Relaxed crystal structures

NbCo3P2 (I4/mmm), relaxed in r2SCAN+rVV10:
{"group": "I4/mmm", "cell": {"a": 3.548, "c": 22.705}, "sites": [["Nb", "4e", 0, 0, 0.2115], ["Co", "4c", 0, 0.5, 0], ["Co", "8g", 0, 0.5, 0.1155], ["P", "4e", 0, 0, 0.06], ["P", "4e", 0, 0, 0.326]]}

NbCo3P2 (Pmmn), relaxed in r2SCAN+rVV10:
{"group": "Pmmn", "origin": 2, "cell": {"a": 10.094, "b": 3.548, "c": 11.655}, "sites": [["Nb", "4f", 0.5731, 0.25, 0.7927], ["Nb", "2b", 0.25, 0.75, 0.472], ["Co", "2a", 0.25, 0.25, 0.8376], ["Co", "2a", 0.25, 0.25, 0.2996], ["Co", "4f", 0.6259, 0.25, 0.2915], ["Co", "4f", 0.4494, 0.25, 0.5678], ["Co", "4f", 0.4183, 0.25, 1.007], ["Co", "2b", 0.25, 0.75, 0.0145], ["P", "2a", 0.25, 0.25, 0.1223], ["P", "4f", 0.5939, 0.25, 0.1109], ["P", "4f", 0.4342, 0.25, 0.3826], ["P", "2a", 0.25, 0.25, 0.6475]]}

NbCo3P2 (P21/m), relaxed in r2SCAN+rVV10:
{"group": "P2_1/m", "cell": {"a": 5.791, "b": 3.529, "c": 6.783, "beta": 90.55}, "sites": [["Nb", "2e", 0.9683, 0.25, 0.6765], ["Co", "2e", 0.4628, 0.25, 0.8263], ["Co", "2e", 0.8568, 0.25, 0.057], ["Co", "2e", 0.3555, 0.25, 0.4312], ["P", "2e", 0.2545, 0.25, 0.1112], ["P", "2e", 0.7157, 0.25, 0.3609]]}

NbCo3P2 (Amm2), relaxed in r2SCAN+rVV10:
{"group": "Amm2", "cell": {"a": 3.557, "b": 20.164, "c": 11.679}, "sites": [["Nb", "2a", 0, 0, 0.83], ["Nb", "4d", 0, 0.091, 0.0937], ["Nb", "4e", 0.5, 0.1661, 0.5043], ["Nb", "2b", 0.5, 0, 0.4502], ["Co", "4e", 0.5, 0.2235, 0.7801], ["Co", "2b", 0.5, 0, 0.0041], ["Co", "2a", 0, 0, 0.2796], ["Co", "4d", 0, 0.1415, 0.8642], ["Co", "4d", 0, 0.181, 0.3083], ["Co", "4d", 0, 0.0646, 0.5866], ["Co", "4d", 0, 0.2423, 0.1206], ["Co", "4e", 0.5, 0.0919, 0.2852], ["Co", "4e", 0.5, 0.0984, 0.7296], ["Co", "4e", 0.5, 0.1886, 0.9961], ["P", "2b", 0.5, 0, 0.1795], ["P", "4e", 0.5, 0.0891, 0.9177], ["P", "2b", 0.5, 0, 0.6568], ["P", "4e", 0.5, 0.1817, 0.1827], ["P", "4d", 0, 0.0871, 0.4009], ["P", "4d", 0, 0.1579, 0.6799], ["P", "4d", 0, 0.2416, 0.932]]}

NbCo3P2 (Pmn21), relaxed in r2SCAN+rVV10:
{"group": "Pmn2_1", "cell": {"a": 3.546, "b": 11.708, "c": 10.094}, "sites": [["Nb", "2a", 0, 0.5439, 0.583], ["Nb", "2a", 0, 0.0371, 0.9214], ["Nb", "2a", 0, 0.76, 0.7955], ["Co", "2a", 0, 0.2584, 0.7168], ["Co", "2a", 0, 0.7664, 0.4084], ["Co", "2a", 0, 0.2638, 0.0913], ["Co", "2a", 0, 0.0725, 0.2279], ["Co", "2a", 0, 0.5799, 0.2795], ["Co", "2a", 0, 0.0495, 0.6254], ["Co", "2a", 0, 0.5431, 0.8845], ["Co", "2a", 0, 0.817, 0.0474], ["Co", "2a", 0, 0.3227, 0.473], ["P", "2a", 0, 0.8862, 0.2446], ["P", "2a", 0, 0.3932, 0.2649], ["P", "2a", 0, 0.8672, 0.5898], ["P", "2a", 0, 0.3579, 0.9053], ["P", "2a", 0, 0.1328, 0.4318], ["P", "2a", 0, 0.6313, 0.08]]}

NbCo3P2 (P21/m), relaxed in r2SCAN+rVV10:
{"group": "P2_1/m", "cell": {"a": 10.119, "b": 3.548, "c": 12.112, "beta": 106.12}, "sites": [["Nb", "2e", 0.6755, 0.25, 0.7917], ["Nb", "2e", 0.0235, 0.25, 0.7961], ["Nb", "2e", 0.7605, 0.25, 0.5294], ["Co", "2e", 0.3556, 0.25, 0.834], ["Co", "2e", 0.1809, 0.25, 0.2951], ["Co", "2e", 0.5594, 0.25, 0.2954], ["Co", "2e", 0.8072, 0.25, 0.292], ["Co", "2e", 0.4722, 0.25, 0.567], ["Co", "2e", 0.072, 0.25, 0.5676], ["Co", "2e", 0.2542, 0.25, 0.0066], ["Co", "2e", 0.9156, 0.25, 0.0012], ["Co", "2e", 0.5801, 0.25, 0.9921], ["P", "2e", 0.1207, 0.25, 0.115], ["P", "2e", 0.4648, 0.25, 0.1176], ["P", "2e", 0.7789, 0.25, 0.111], ["P", "2e", 0.3936, 0.25, 0.382], ["P", "2e", 0.0274, 0.25, 0.3817], ["P", "2e", 0.2972, 0.25, 0.6452]]}

NbCo3P2 (Pm), relaxed in r2SCAN+rVV10:
{"group": "Pm", "cell": {"a": 24.286, "b": 3.54, "c": 12.165, "beta": 120}, "sites": [["Nb", "1a", 0.24, 0, 0.279], ["Nb", "1a", 0.7394, 0, 0.2777], ["Nb", "1a", 0.3579, 0, 0.1871], ["Nb", "1a", 0.8567, 0, 0.184], ["Nb", "1a", 0.4045, 0, 0.5143], ["Nb", "1a", 0.9027, 0, 0.5108], ["Nb", "1b", 0.2636, 0.5, 0.7125], ["Nb", "1b", 0.7605, 0.5, 0.7083], ["Nb", "1b", 0.1423, 0.5, 0.794], ["Nb", "1b", 0.6411, 0.5, 0.7976], ["Nb", "1b", 0.0974, 0.5, 0.4687], ["Nb", "1b", 0.5973, 0.5, 0.4689], ["Nb", "1a", 0.0786, 0, 0.0777], ["Co", "1a", 0.5827, 0, 0.0789], ["Co", "1a", 0.4619, 0, 0.8288], ["Co", "1a", 0.9615, 0, 0.8282], ["Co", "1a", 0.4574, 0, 0.0722], ["Co", "1a", 0.9561, 0, 0.0698], ["Co", "1b", 0.3342, 0.5, 0.3271], ["Co", "1b", 0.833, 0.5, 0.3248], ["Co", "1a", 0.1674, 0, 0.6606], ["Co", "1a", 0.6667, 0, 0.6584], ["Co", "1b", 0.281, 0.5, 0.9738], ["Co", "1b", 0.7792, 0.5, 0.972], ["Co", "1b", 0.0098, 0.5, 0.5691], ["Co", "1b", 0.5103, 0.5, 0.572], ["Co", "1b", 0.2135, 0.5, 0.4394], ["Co", "1b", 0.7104, 0.5, 0.4323], ["Co", "1a", 0.2185, 0, 0.0127], ["Co", "1a", 0.7173, 0, 0.0124], ["Co", "1a", 0.4903, 0, 0.4069], ["Co", "1a", 0.9894, 0, 0.4055], ["Co", "1a", 0.295, 0, 0.5605], ["Co", "1a", 0.7929, 0, 0.5568], ["Co", "1b", 0.1645, 0.5, 0.0774], ["Co", "1b", 0.6626, 0.5, 0.0751], ["Co", "1b", 0.4595, 0.5, 0.2359], ["Co", "1b", 0.9577, 0.5, 0.2336], ["Co", "1b", 0.3801, 0.5, 0.6691], ["Co", "1b", 0.8787, 0.5, 0.6661], ["Co", "1a", 0.3382, 0, 0.9199], ["Co", "1a", 0.8355, 0, 0.9178], ["Co", "1a", 0.0361, 0, 0.7345], ["Co", "1a", 0.5374, 0, 0.74], ["Co", "1a", 0.1279, 0, 0.3259], ["Co", "1a", 0.6265, 0, 0.3187], ["Co", "1b", 0.0467, 0.5, 0.1961], ["Co", "1b", 0.5475, 0.5, 0.1924], ["Co", "1b", 0.4013, 0.5, 0.8882], ["Co", "1b", 0.8963, 0.5, 0.8818], ["Co", "1b", 0.0532, 0.5, 0.8901], ["Co", "1b", 0.5534, 0.5, 0.8985], ["P", "1b", 0.9953, 0.5, 0.9846], ["P", "1b", 0.501, 0.5, -0.0067], ["P", "1b", 0.2638, 0.5, 0.134], ["P", "1b", 0.7623, 0.5, 0.1325], ["P", "1b", 0.4304, 0.5, 0.3775], ["P", "1b", 0.9292, 0.5, 0.3753], ["P", "1b", 0.3098, 0.5, 0.4699], ["P", "1b", 0.8075, 0.5, 0.4663], ["P", "1b", 0.1484, 0.5, 0.2396], ["P", "1b", 0.6446, 0.5, 0.2292], ["P", "1b", 0.3827, 0.5, 0.0455], ["P", "1b", 0.8808, 0.5, 0.043], ["P", "1b", 0.475, 0.5, 0.7043], ["P", "1b", 0.9734, 0.5, 0.6993], ["P", "1a", 0.2376, 0, 0.8535], ["P", "1a", 0.7351, 0, 0.8518], ["P", "1a", 0.07, 0, 0.601], ["P", "1a", 0.5702, 0, 0.6039], ["P", "1a", 0.1965, 0, 0.5258], ["P", "1a", 0.6941, 0, 0.5199], ["P", "1a", 0.3587, 0, 0.7624], ["P", "1a", 0.856, 0, 0.7585], ["P", "1a", 0.1179, 0, 0.9289], ["P", "1a", 0.6163, 0, 0.9388], ["P", "1a", 0.0268, 0, 0.2785], ["P", "1a", 0.5273, 0, 0.2787]]}

NbCo3P2 (P21/m), relaxed in r2SCAN+rVV10:
{"group": "P2_1/m", "cell": {"a": 6.795, "b": 3.526, "c": 11.607, "beta": 89.58}, "sites": [["Nb", "2e", 0.1175, 0.75, 0.2048], ["Nb", "2e", 0.3296, 0.75, 0.4843], ["Co", "2e", 0.6313, 0.75, 0.1666], ["Co", "2e", 0.423, 0.25, 0.3049], ["Co", "2e", 0.8226, 0.25, 0.2916], ["Co", "2e", 0.057, 0.25, 0.5723], ["Co", "2e", 0.1262, 0.25, 0.0084], ["Co", "2e", 0.6235, 0.25, 0.9923], ["P", "2e", 0.8624, 0.25, 0.1103], ["P", "2e", 0.3859, 0.25, 0.1211], ["P", "2e", 0.1159, 0.25, 0.3782], ["P", "2e", 0.3647, 0.25, 0.6466]]}

NbCo3P2 (Pm), relaxed in r2SCAN+rVV10:
{"group": "Pm", "cell": {"a": 17.796, "b": 3.545, "c": 8.928, "beta": 120.1}, "sites": [["Nb", "1a", 0.3333, 0, 0.3333], ["Nb", "1a", 0.8342, 0, 0.3323], ["Nb", "1b", 0.1624, 0.5, 0.6586], ["Nb", "1b", 0.6716, 0.5, 0.6742], ["Nb", "1a", 0.1079, 0, 0.098], ["Nb", "1a", 0.4509, 0, 0.1247], ["Nb", "1a", 0.4407, 0, 0.7756], ["Co", "1a", 0.6155, 0, 0.0969], ["Co", "1a", 0.95, 0, 0.1301], ["Co", "1a", 0.9367, 0, 0.7753], ["Co", "1a", 0.1928, 0, 0.4448], ["Co", "1a", 0.6996, 0, 0.4416], ["Co", "1a", 0.2752, 0, 0.9426], ["Co", "1a", 0.7823, 0, 0.953], ["Co", "1a", 0.0219, 0, 0.6057], ["Co", "1a", 0.5328, 0, 0.6138], ["Co", "1b", 0.3178, 0.5, 0.5639], ["Co", "1b", 0.8177, 0.5, 0.5675], ["Co", "1b", 0.216, 0.5, 0.0683], ["Co", "1b", 0.7202, 0.5, 0.0697], ["Co", "1b", 0.4677, 0.5, 0.3668], ["Co", "1b", 0.9661, 0.5, 0.3677], ["Co", "1b", 0.077, 0.5, 0.2829], ["Co", "1b", 0.5864, 0.5, 0.2898], ["Co", "1b", 0.3544, 0.5, 0.8736], ["Co", "1b", 0.8569, 0.5, 0.8752], ["Co", "1b", 0.0577, 0.5, 0.8307], ["Co", "1b", 0.5672, 0.5, 0.8407], ["P", "1b", 0.9929, 0.5, 0.9915], ["P", "1b", 0.5096, 0.5, 0.0082], ["P", "1b", 0.2104, 0.5, 0.3083], ["P", "1b", 0.7115, 0.5, 0.3007], ["P", "1b", 0.3453, 0.5, 0.1156], ["P", "1b", 0.8525, 0.5, 0.1172], ["P", "1b", 0.4448, 0.5, 0.5756], ["P", "1b", 0.9399, 0.5, 0.5804], ["P", "1a", 0.2893, 0, 0.7109], ["P", "1a", 0.7964, 0, 0.7123], ["P", "1a", 0.1412, 0, 0.8631], ["P", "1a", 0.6482, 0, 0.8819], ["P", "1a", 0.058, 0, 0.4073], ["P", "1a", 0.5714, 0, 0.4251]]}

NbCo3P2 (Ama2), relaxed in r2SCAN+rVV10:
{"group": "Ama2", "cell": {"a": 7.123, "b": 20.204, "c": 11.653}, "sites": [["Nb", "4a", 0, 0, 0.82], ["Nb", "8c", 0.0014, 0.0886, 0.0903], ["Nb", "4b", 0.25, 0.1668, 0.5056], ["Nb", "4b", 0.25, 0.8324, 0.4971], ["Nb", "4b", 0.25, 0.222, 0.779], ["Co", "4b", 0.25, 0.7757, 0.777], ["Co", "4b", 0.25, 0.0003, 0.4482], ["Co", "4b", 0.25, 0, 0.001], ["Co", "4a", 0, 0, 0.2832], ["Co", "8c", 0.9978, 0.1393, 0.8611], ["Co", "8c", 0.0028, 0.178, 0.3066], ["Co", "8c", -0.0003, 0.0622, 0.5784], ["Co", "8c", 0.0029, 0.2417, 0.117], ["Co", "4b", 0.25, 0.0893, 0.2867], ["Co", "4b", 0.25, 0.911, 0.2875], ["Co", "4b", 0.25, 0.0946, 0.7234], ["Co", "4b", 0.25, 0.9021, 0.7219], ["Co", "4b", 0.25, 0.1848, 0.9969], ["Co", "4b", 0.25, 0.8121, 0.9923], ["P", "4b", 0.25, 0.0005, 0.1779], ["P", "4b", 0.25, 0.0881, 0.912], ["P", "4b", 0.25, 0.9127, 0.9121], ["P", "4b", 0.25, -0.0011, 0.639], ["P", "4b", 0.25, 0.1792, 0.1831], ["P", "4b", 0.25, 0.8254, 0.1764], ["P", "8c", 0.0009, 0.0839, 0.3997], ["P", "8c", 0.9969, 0.1559, 0.6734], ["P", "8c", 0.9977, 0.2417, 0.9301]]}

NbCo3P2 (Pmmn), relaxed in PBEsol:
{"group": "Pmmn", "origin": 2, "cell": {"a": 10.077, "b": 3.529, "c": 11.646}, "sites": [["Nb", "4f", 0.5726, 0.25, 0.7933], ["Nb", "2b", 0.25, 0.75, 0.4725], ["Co", "2a", 0.25, 0.25, 0.8353], ["Co", "2a", 0.25, 0.25, 0.3003], ["Co", "4f", 0.6248, 0.25, 0.2932], ["Co", "4f", 0.4494, 0.25, 0.567], ["Co", "4f", 0.4186, 0.25, 0.0071], ["Co", "2b", 0.25, 0.75, 0.016], ["P", "2a", 0.25, 0.25, 0.1228], ["P", "4f", 0.5962, 0.25, 0.1116], ["P", "4f", 0.4339, 0.25, 0.382], ["P", "2a", 0.25, 0.25, 0.6478]]}

NbCo3P2 (Amm2), relaxed in PBEsol:
{"group": "Amm2", "cell": {"a": 3.533, "b": 20.114, "c": 11.649}, "sites": [["Nb", "2a", 0, 0, 0.83], ["Nb", "4d", 0, 0.0914, 0.0955], ["Nb", "4e", 0.5, 0.1659, 0.507], ["Nb", "2b", 0.5, 0, 0.454], ["Co", "4e", 0.5, 0.2257, 0.7783], ["Co", "2b", 0.5, 0, 0.0049], ["Co", "2a", 0, 0, 0.2816], ["Co", "4d", 0, 0.1411, 0.8648], ["Co", "4d", 0, 0.1789, 0.3094], ["Co", "4d", 0, 0.0654, 0.5894], ["Co", "4d", 0, 0.2413, 0.1162], ["Co", "4e", 0.5, 0.0911, 0.2868], ["Co", "4e", 0.5, 0.099, 0.7289], ["Co", "4e", 0.5, 0.1888, 0.9968], ["P", "2b", 0.5, 0, 0.1801], ["P", "4e", 0.5, 0.0892, 0.9181], ["P", "2b", 0.5, 0, 0.6578], ["P", "4e", 0.5, 0.1816, 0.1832], ["P", "4d", 0, 0.0871, 0.4039], ["P", "4d", 0, 0.1604, 0.6821], ["P", "4d", 0, 0.2418, 0.9278]]}
